Relaxed structures from a DFT study of O2 adsorbed on Ru(0001) precovered with 1.3 (EtCp) per nm²

They can include metastable forms and reference structures, such as a clean host or a free molecule. Learned potentials proposed many of the starting structures, and made any amorphous part.

A slab (C14H18O2Ru100), relaxed in rev-vdW-DF2 with the first 50 atoms held:
134
Lattice="13.5531 0 0 -6.7765 11.7373 0 0 0 25" pbc="T T F"
Ru 0 1.565 6
Ru 2.711 1.565 6
Ru 5.421 1.565 6
Ru 8.132 1.565 6
Ru 10.842 1.565 6
Ru -1.355 3.912 6
Ru 1.355 3.912 6
Ru 4.066 3.912 6
Ru 6.777 3.912 6
Ru 9.487 3.912 6
Ru -2.711 6.26 6
Ru 0 6.26 6
Ru 2.711 6.26 6
Ru 5.421 6.26 6
Ru 8.132 6.26 6
Ru -4.066 8.607 6
Ru -1.355 8.607 6
Ru 1.355 8.607 6
Ru 4.066 8.607 6
Ru 6.776 8.607 6
Ru -5.421 10.955 6
Ru -2.711 10.955 6
Ru 0 10.955 6
Ru 2.711 10.955 6
Ru 5.421 10.955 6
Ru 1.355 0.782 8.138
Ru 4.066 0.782 8.138
Ru 6.777 0.782 8.138
Ru 9.487 0.782 8.138
Ru 12.198 0.782 8.138
Ru 0 3.13 8.138
Ru 2.711 3.13 8.138
Ru 5.421 3.13 8.138
Ru 8.132 3.13 8.138
Ru 10.843 3.13 8.138
Ru -1.355 5.477 8.138
Ru 1.355 5.477 8.138
Ru 4.066 5.477 8.138
Ru 6.777 5.477 8.138
Ru 9.487 5.477 8.138
Ru -2.711 7.825 8.138
Ru 0 7.825 8.138
Ru 2.711 7.825 8.138
Ru 5.421 7.825 8.138
Ru 8.132 7.825 8.138
Ru -4.066 10.172 8.138
Ru -1.355 10.172 8.138
Ru 1.355 10.172 8.138
Ru 4.066 10.172 8.138
Ru 6.777 10.172 8.138
Ru 2.708 1.572 10.239
Ru 0.001 1.561 10.286
Ru 5.417 1.562 10.283
Ru 8.134 1.572 10.271
Ru 10.84 1.568 10.272
Ru -1.366 3.92 10.272
Ru 1.369 3.912 10.286
Ru 4.06 3.898 10.286
Ru 6.781 3.912 10.271
Ru 9.477 3.91 10.267
Ru -2.713 6.259 10.27
Ru 0.009 6.259 10.267
Ru 2.714 6.261 10.257
Ru 5.422 6.262 10.275
Ru 8.128 6.267 10.278
Ru -4.069 8.592 10.256
Ru -1.352 8.608 10.273
Ru 1.356 8.609 10.253
Ru 4.065 8.605 10.272
Ru 6.776 8.604 10.277
Ru -5.432 10.965 10.284
Ru -2.706 10.961 10.288
Ru -0.001 10.952 10.277
Ru 2.714 10.956 10.279
Ru 5.415 10.956 10.271
Ru 6.768 0.774 12.339
Ru 9.443 0.759 12.338
Ru 5.488 3.148 12.332
Ru 8.135 3.121 12.335
Ru 4.102 5.44 12.338
Ru 9.5 5.418 12.317
Ru -1.37 5.504 12.317
Ru 6.766 5.462 12.328
Ru 5.411 7.806 12.327
Ru -4.076 10.148 12.325
Ru -1.333 10.21 12.322
Ru 1.364 10.204 12.335
Ru 4.056 10.196 12.324
Ru 6.73 10.216 12.343
Ru 4.151 0.747 12.4
Ru 1.336 0.757 12.386
Ru 12.208 0.823 12.413
Ru -0.094 3.122 12.363
Ru 10.873 3.117 12.409
Ru 2.715 3.154 12.38
Ru 1.367 5.439 12.419
Ru -2.737 7.82 12.394
Ru -0.006 7.804 12.399
Ru 2.713 7.83 12.355
Ru 8.114 7.799 12.393
O 2.737 1.545 13.577
O 12.187 2.347 13.772
H 6.489 10.388 14.322
C 0.047 7.117 14.502
C -3.459 7.585 14.523
C 2.371 7.564 14.475
C 1.036 8.165 14.462
C -2.923 8.918 14.47
C -4.035 9.873 14.47
H 4.187 5.261 14.581
C 0.773 5.83 14.551
C 2.178 6.107 14.559
C 8.623 7.7 14.565
C 8.289 9.095 14.576
H 5.699 7.97 14.814
H -1.923 9.199 14.807
H 0.854 9.187 14.806
H -2.946 6.723 14.95
H -3.945 10.862 14.928
H 0.342 4.923 14.981
H 7.993 6.926 15.004
H -0.923 7.241 14.98
H 3.192 8.053 15.004
H 2.894 4.151 15.075
C 7.007 9.695 15.07
C 3.222 5.2 15.152
C 5.972 8.713 15.593
H 7.268 10.437 15.848
H 5.055 9.245 15.886
H 6.352 8.158 16.465
C 3.537 5.555 16.614
H 3.935 6.575 16.705
H 4.282 4.858 17.022
H 2.627 5.488 17.229

A slab (C14H18O2Ru100), relaxed in rev-vdW-DF2 with the first 50 atoms held:
134
Lattice="13.5531 0 0 -6.7765 11.7373 0 0 0 25" pbc="T T F"
Ru 0 1.565 6
Ru 2.711 1.565 6
Ru 5.421 1.565 6
Ru 8.132 1.565 6
Ru 10.842 1.565 6
Ru -1.355 3.912 6
Ru 1.355 3.912 6
Ru 4.066 3.912 6
Ru 6.777 3.912 6
Ru 9.487 3.912 6
Ru -2.711 6.26 6
Ru 0 6.26 6
Ru 2.711 6.26 6
Ru 5.421 6.26 6
Ru 8.132 6.26 6
Ru -4.066 8.607 6
Ru -1.355 8.607 6
Ru 1.355 8.607 6
Ru 4.066 8.607 6
Ru 6.776 8.607 6
Ru -5.421 10.955 6
Ru -2.711 10.955 6
Ru 0 10.955 6
Ru 2.711 10.955 6
Ru 5.421 10.955 6
Ru 1.355 0.782 8.138
Ru 4.066 0.782 8.138
Ru 6.777 0.782 8.138
Ru 9.487 0.782 8.138
Ru 12.198 0.782 8.138
Ru 0 3.13 8.138
Ru 2.711 3.13 8.138
Ru 5.421 3.13 8.138
Ru 8.132 3.13 8.138
Ru 10.843 3.13 8.138
Ru -1.355 5.477 8.138
Ru 1.355 5.477 8.138
Ru 4.066 5.477 8.138
Ru 6.777 5.477 8.138
Ru 9.487 5.477 8.138
Ru -2.711 7.825 8.138
Ru 0 7.825 8.138
Ru 2.711 7.825 8.138
Ru 5.421 7.825 8.138
Ru 8.132 7.825 8.138
Ru -4.066 10.172 8.138
Ru -1.355 10.172 8.138
Ru 1.355 10.172 8.138
Ru 4.066 10.172 8.138
Ru 6.777 10.172 8.138
Ru 2.714 1.573 10.239
Ru -0.001 6.253 10.235
Ru 0.004 1.56 10.287
Ru 5.42 1.564 10.285
Ru 8.135 1.574 10.272
Ru 10.841 1.569 10.269
Ru -1.367 3.916 10.27
Ru 1.371 3.91 10.28
Ru 4.065 3.906 10.287
Ru 6.785 3.915 10.275
Ru 9.479 3.912 10.268
Ru -2.72 6.261 10.272
Ru 2.713 6.26 10.258
Ru 5.422 6.263 10.273
Ru 8.13 6.27 10.277
Ru -4.071 8.596 10.256
Ru -1.348 8.614 10.268
Ru 1.363 8.604 10.27
Ru 4.063 8.604 10.286
Ru 6.782 8.604 10.277
Ru -5.43 10.963 10.284
Ru -2.699 10.966 10.289
Ru 0.006 10.955 10.28
Ru 2.718 10.956 10.279
Ru 5.419 10.954 10.268
Ru 6.766 0.78 12.342
Ru 9.447 0.763 12.339
Ru 8.14 3.123 12.337
Ru 5.489 3.159 12.337
Ru 4.095 5.447 12.327
Ru 9.501 5.423 12.318
Ru -1.375 5.499 12.322
Ru 6.762 5.468 12.332
Ru 5.427 7.815 12.334
Ru -4.08 10.152 12.331
Ru -1.321 10.217 12.33
Ru 1.365 10.202 12.331
Ru 4.075 10.203 12.328
Ru 6.735 10.222 12.328
Ru 1.328 0.748 12.386
Ru 4.153 0.757 12.4
Ru 12.214 0.813 12.418
Ru -0.091 3.122 12.364
Ru 10.876 3.121 12.406
Ru 2.725 3.172 12.385
Ru 1.37 5.445 12.367
Ru -2.722 7.81 12.359
Ru 0.019 7.82 12.357
Ru 2.732 7.829 12.433
Ru 8.135 7.814 12.44
O 2.73 1.548 13.563
O 12.192 2.345 13.767
C 0.322 6.403 14.394
C -2.924 9.191 14.405
C 1.62 5.74 14.495
C 2.616 6.837 14.512
C -3.188 7.771 14.49
C 0.485 7.849 14.465
C 1.94 8.102 14.528
C -4.178 9.919 14.469
C 8.895 7.623 14.598
H 5.74 7.659 14.624
C 8.304 8.923 14.624
H 6.497 10.117 14.637
H -0.595 5.888 14.711
H -1.969 9.658 14.676
H 3.618 6.685 14.919
H -4.25 10.913 14.918
H 8.428 6.733 15.02
H -2.512 7.073 14.986
H -0.225 8.481 15.002
H 2.359 9.011 14.963
H 1 3.789 15.147
H 2.752 4.014 15.103
C 6.999 9.327 15.254
C 1.802 4.514 15.365
C 6.011 8.214 15.551
H 5.084 8.619 15.984
H 6.428 7.47 16.248
H 7.251 9.859 16.192
C 1.797 4.868 16.86
H 0.848 5.344 17.15
H 2.613 5.562 17.11
H 1.922 3.962 17.471

A slab (C14H18O2Ru100), relaxed in rev-vdW-DF2 with the first 50 atoms held:
134
Lattice="13.5531 0 0 -6.7765 11.7373 0 0 0 25" pbc="T T F"
Ru 0 1.565 6
Ru 2.711 1.565 6
Ru 5.421 1.565 6
Ru 8.132 1.565 6
Ru 10.842 1.565 6
Ru -1.355 3.912 6
Ru 1.355 3.912 6
Ru 4.066 3.912 6
Ru 6.777 3.912 6
Ru 9.487 3.912 6
Ru -2.711 6.26 6
Ru 0 6.26 6
Ru 2.711 6.26 6
Ru 5.421 6.26 6
Ru 8.132 6.26 6
Ru -4.066 8.607 6
Ru -1.355 8.607 6
Ru 1.355 8.607 6
Ru 4.066 8.607 6
Ru 6.776 8.607 6
Ru -5.421 10.955 6
Ru -2.711 10.955 6
Ru 0 10.955 6
Ru 2.711 10.955 6
Ru 5.421 10.955 6
Ru 1.355 0.782 8.138
Ru 4.066 0.782 8.138
Ru 6.777 0.782 8.138
Ru 9.487 0.782 8.138
Ru 12.198 0.782 8.138
Ru 0 3.13 8.138
Ru 2.711 3.13 8.138
Ru 5.421 3.13 8.138
Ru 8.132 3.13 8.138
Ru 10.843 3.13 8.138
Ru -1.355 5.477 8.138
Ru 1.355 5.477 8.138
Ru 4.066 5.477 8.138
Ru 6.777 5.477 8.138
Ru 9.487 5.477 8.138
Ru -2.711 7.825 8.138
Ru 0 7.825 8.138
Ru 2.711 7.825 8.138
Ru 5.421 7.825 8.138
Ru 8.132 7.825 8.138
Ru -4.066 10.172 8.138
Ru -1.355 10.172 8.138
Ru 1.355 10.172 8.138
Ru 4.066 10.172 8.138
Ru 6.777 10.172 8.138
Ru -0.001 1.563 10.27
Ru 2.713 1.558 10.26
Ru 5.429 1.569 10.277
Ru 8.129 1.567 10.277
Ru 10.845 1.573 10.273
Ru -1.352 3.908 10.271
Ru 1.358 3.914 10.254
Ru 4.067 3.906 10.263
Ru 6.765 3.905 10.277
Ru 9.488 3.904 10.256
Ru -2.715 6.258 10.272
Ru -0.001 6.266 10.279
Ru 2.7 6.26 10.27
Ru 5.42 6.264 10.284
Ru 8.126 6.264 10.269
Ru -4.06 8.605 10.267
Ru -1.357 8.615 10.277
Ru 1.352 8.614 10.262
Ru 4.063 8.613 10.276
Ru 6.77 8.611 10.267
Ru -2.709 10.949 10.264
Ru 2.701 10.944 10.285
Ru -5.42 10.963 10.275
Ru 0.002 10.954 10.279
Ru 5.419 10.958 10.267
Ru 9.495 0.731 12.321
Ru 4.107 0.754 12.343
Ru 6.778 0.761 12.335
Ru 12.18 0.753 12.322
Ru 2.715 3.139 12.341
Ru 5.405 3.123 12.324
Ru -1.334 5.513 12.315
Ru 1.302 5.488 12.326
Ru 9.482 5.51 12.326
Ru -2.643 7.821 12.336
Ru 0.004 7.822 12.332
Ru -1.365 10.16 12.332
Ru 1.355 10.164 12.339
Ru 4.084 10.222 12.338
Ru 1.342 0.802 12.394
Ru -0.004 3.125 12.412
Ru 8.113 3.103 12.371
Ru 10.81 3.14 12.398
Ru 4.054 5.525 12.367
Ru 6.77 5.481 12.352
Ru 2.738 7.798 12.408
Ru 5.332 7.804 12.39
Ru 8.121 7.896 12.365
Ru -4.096 10.108 12.378
Ru 6.794 10.126 12.389
O 4.06 7.013 13.777
O -5.424 9.393 13.767
H 6.471 5.84 14.206
H 4.279 0.681 14.402
C 0.856 1.144 14.547
C 2.24 1.51 14.54
C 0.055 2.384 14.524
C 10.025 2.928 14.518
C 2.345 2.972 14.474
C 8.56 3.109 14.531
C 0.971 3.491 14.489
C 10.627 4.232 14.476
C 8.293 4.527 14.527
C 9.56 5.24 14.471
H -1.922 4.463 14.837
H 0.732 4.496 14.848
H 10.492 2.042 14.95
H 5.702 3.451 14.885
H 9.684 6.215 14.948
H 0.494 0.201 14.962
C 3.344 0.627 15.046
H -0.936 2.436 14.971
H 7.894 2.382 14.998
H 3.145 3.509 14.988
C 7.02 5.181 14.98
H -3.757 11.314 15.026
C 5.982 4.255 15.595
H 7.293 5.989 15.684
H 5.072 4.819 15.841
C 3.814 1.016 16.455
H 4.218 2.038 16.481
H 6.37 3.781 16.51
H 4.599 0.327 16.796
H 2.973 0.962 17.163

A slab (C14H18O2Ru100, net moment 1.8 μB), relaxed in rev-vdW-DF2 with the first 50 atoms held:
134
Lattice="13.5531 0 0 -6.7765 11.7373 0 0 0 25" pbc="T T F"
Ru 0 1.565 6
Ru 2.711 1.565 6
Ru 5.421 1.565 6
Ru 8.132 1.565 6
Ru 10.842 1.565 6
Ru -1.355 3.912 6
Ru 1.355 3.912 6
Ru 4.066 3.912 6
Ru 6.777 3.912 6
Ru 9.487 3.912 6
Ru -2.711 6.26 6
Ru 0 6.26 6
Ru 2.711 6.26 6
Ru 5.421 6.26 6
Ru 8.132 6.26 6
Ru -4.066 8.607 6
Ru -1.355 8.607 6
Ru 1.355 8.607 6
Ru 4.066 8.607 6
Ru 6.776 8.607 6
Ru -5.421 10.955 6
Ru -2.711 10.955 6
Ru 0 10.955 6
Ru 2.711 10.955 6
Ru 5.421 10.955 6
Ru 1.355 0.782 8.138
Ru 4.066 0.782 8.138
Ru 6.777 0.782 8.138
Ru 9.487 0.782 8.138
Ru 12.198 0.782 8.138
Ru 0 3.13 8.138
Ru 2.711 3.13 8.138
Ru 5.421 3.13 8.138
Ru 8.132 3.13 8.138
Ru 10.843 3.13 8.138
Ru -1.355 5.477 8.138
Ru 1.355 5.477 8.138
Ru 4.066 5.477 8.138
Ru 6.777 5.477 8.138
Ru 9.487 5.477 8.138
Ru -2.711 7.825 8.138
Ru 0 7.825 8.138
Ru 2.711 7.825 8.138
Ru 5.421 7.825 8.138
Ru 8.132 7.825 8.138
Ru -4.066 10.172 8.138
Ru -1.355 10.172 8.138
Ru 1.355 10.172 8.138
Ru 4.066 10.172 8.138
Ru 6.777 10.172 8.138
Ru -0.008 1.563 10.237
Ru 2.71 1.559 10.261
Ru 5.423 1.568 10.274
Ru 8.131 1.573 10.277
Ru 10.84 1.567 10.276
Ru -1.348 3.919 10.268
Ru 1.359 3.911 10.27
Ru 4.065 3.913 10.279
Ru 6.775 3.908 10.273
Ru 9.482 3.911 10.259
Ru -2.704 6.265 10.275
Ru 0.003 6.264 10.287
Ru 2.712 6.26 10.277
Ru 5.415 6.266 10.287
Ru 8.129 6.264 10.274
Ru -4.063 8.608 10.275
Ru -1.354 8.613 10.279
Ru 1.355 8.614 10.272
Ru 4.065 8.61 10.274
Ru 6.774 8.609 10.279
Ru -5.42 10.956 10.271
Ru -2.708 10.957 10.277
Ru 0.004 10.955 10.277
Ru 2.707 10.953 10.283
Ru 5.419 10.954 10.275
Ru 9.494 0.739 12.325
Ru 4.105 0.771 12.33
Ru 6.767 0.766 12.336
Ru 12.175 0.752 12.334
Ru 5.425 3.117 12.329
Ru -1.322 5.513 12.333
Ru 1.354 5.51 12.331
Ru 4.067 5.501 12.33
Ru 6.732 5.501 12.345
Ru 9.479 5.509 12.337
Ru -0.002 7.828 12.343
Ru 2.712 7.824 12.34
Ru 5.41 7.84 12.342
Ru -2.693 7.859 12.338
Ru 8.124 7.861 12.329
Ru -4.054 10.144 12.332
Ru 6.768 10.145 12.333
Ru -1.35 10.176 12.343
Ru 1.356 10.175 12.344
Ru 4.076 10.178 12.342
Ru 1.36 0.763 12.366
Ru 0.023 3.134 12.363
Ru 2.737 3.131 12.425
Ru 8.136 3.113 12.414
Ru 10.825 3.126 12.367
C 0.344 1.71 14.41
C 10.649 4.451 14.417
H 6.47 5.533 14.424
C 1.63 1.023 14.488
C 2.648 2.099 14.502
C 10.288 3.054 14.492
C 0.535 3.151 14.47
C 1.995 3.377 14.527
C 9.44 5.261 14.475
C 8.81 2.999 14.575
C 8.309 4.34 14.595
H -0.58 1.221 14.743
H 5.784 3.048 14.696
H -1.93 4.849 14.719
H 3.651 1.929 14.899
H 8.283 2.153 15.018
H 10.909 2.308 14.989
H -0.153 3.792 15.024
H 2.43 4.275 14.966
H 9.427 6.243 14.952
H -4.06 10.972 14.996
C 6.99 4.812 15.133
H -5.817 10.825 15.118
C -4.974 11.508 15.321
C 6.003 3.734 15.544
H 5.053 4.18 15.873
H 7.206 5.479 15.99
H 6.403 3.115 16.362
C 1.883 0.079 16.823
H 2.742 0.728 17.051
H 0.972 0.587 17.17
O 12.126 2.116 17.239
O -1.21 3.333 17.361
H -4.777 10.888 17.401
